Relaxed surfaces of CaSnSe2 (I41/amd)

Miller indices refer to the conventional cell with roughly a = 6.0 Å, c = 12.0 Å. A slab's termination, or an adsorbate's site, needn't be the most stable one. Unless it was free, the lattice is the bulk crystal's, which may come from another functional.

A (100) slab (8 Ca, 16 Se and 8 Sn atoms), relaxed in r2SCAN+rVV10:
32
Lattice="5.9578 0 0 0 11.9661 0 0 0 23.9567" pbc="T T F"
Se 2.979 5.942 7.505
Sn 0 6.144 7.474
Sn 2.979 8.814 7.474
Se 0 9.016 7.505
Se 2.979 0.106 7.615
Se 0 2.885 7.615
Ca 2.979 3.026 7.702
Ca 0 11.932 7.702
Se 0 6.032 10.212
Se 2.979 8.925 10.212
Sn 2.979 0.004 10.376
Sn 0 2.987 10.376
Ca 2.979 5.996 10.407
Ca 0 8.961 10.407
Se 2.979 3.016 10.554
Se 0 11.942 10.554
Se 2.979 5.959 13.403
Se 0 8.999 13.403
Ca 0 0.013 13.55
Ca 2.979 2.978 13.55
Sn 0 5.987 13.58
Sn 2.979 8.97 13.58
Se 2.979 0.049 13.745
Se 0 2.942 13.745
Ca 2.979 5.949 16.255
Se 0 6.089 16.342
Se 2.979 8.869 16.342
Ca 0 9.009 16.255
Sn 2.979 0.16 16.483
Sn 0 2.831 16.483
Se 2.979 3.033 16.451
Se 0 11.925 16.451

A (001) slab (6 Ca, 12 Se and 6 Sn atoms), relaxed in r2SCAN+rVV10:
24
Lattice="5.9578 0 0 0 5.9578 0 0 0 30.0499" pbc="T T F"
Se 0 0 7.606
Se 2.979 2.979 7.599
Sn 2.979 0 7.663
Ca 0 2.979 7.673
Sn 0 0 10.444
Se 2.979 0 10.459
Se 0 2.979 10.54
Ca 2.979 2.979 10.5
Ca 2.979 0 13.528
Se 2.979 2.979 13.46
Se 0 0 13.6
Sn 0 2.979 13.562
Se 2.979 0 16.45
Ca 0 0 16.522
Sn 2.979 2.979 16.488
Se 0 2.979 16.59
Ca 0 2.979 19.55
Se 2.979 2.979 19.509
Se 0 0 19.591
Sn 2.979 0 19.605
Sn 0 0 22.386
Se 2.979 0 22.444
Ca 2.979 2.979 22.376
Se 0 2.979 22.45

A (101) slab (6 Ca, 12 Se and 6 Sn atoms), relaxed in r2SCAN+rVV10:
24
Lattice="5.9578 0 0 -2.9789 6.6836 0 0 0 29.6866" pbc="T T F"
Sn 0 1.541 7.585
Se 2.979 1.523 7.602
Se 0 4.002 8.925
Ca 2.979 3.945 8.95
Se 0 0.055 9.92
Ca 2.979 0.079 10.038
Sn 0 2.758 11.473
Se 2.979 2.678 11.563
Se 0 5.397 12.803
Sn 2.979 5.325 12.865
Ca 2.979 1.35 14.206
Se 0 1.357 14.327
Se 2.979 4.066 15.36
Ca 0 4.073 15.481
Sn 0 0.099 16.821
Se 2.979 0.026 16.884
Se 0 2.746 18.123
Sn 2.979 2.665 18.214
Ca 0 5.345 19.649
Se 2.979 5.368 19.767
Ca 0 1.478 20.737
Se 2.979 1.422 20.762
Se 0 3.901 22.084
Sn 2.979 3.883 22.102

A (103) slab (8 Ca, 16 Se and 8 Sn atoms), relaxed in r2SCAN+rVV10:
32
Lattice="5.9578 0 0 -2.9789 10.7546 0 0 0 29.1065" pbc="T T F"
Se 0 4.929 7.726
Sn 2.979 4.967 7.739
Se 2.979 2.592 9.151
Ca 0 2.584 9.292
Ca 0 6.495 10.023
Se 2.979 6.648 9.977
Se 0 0.132 10.908
Sn 2.979 0.146 10.954
Sn 2.979 4.248 11.602
Se 0 4.171 11.768
Se 0 8.335 12.345
Ca 2.979 8.365 12.411
Ca 0 1.642 13.345
Se 2.979 1.634 13.318
Sn 0 5.908 14.128
Se 2.979 5.926 14.161
Se 2.979 9.905 14.946
Sn 0 9.923 14.979
Se 0 3.443 15.788
Ca 2.979 3.435 15.762
Ca 2.979 7.466 16.695
Se 0 7.497 16.762
Se 2.979 0.906 17.339
Sn 0 0.829 17.504
Sn 0 4.931 18.152
Se 2.979 4.945 18.198
Se 2.979 9.183 19.129
Ca 0 9.337 19.083
Ca 2.979 2.493 19.814
Se 0 2.485 19.956
Sn 0 0.11 21.367
Se 2.979 0.147 21.38
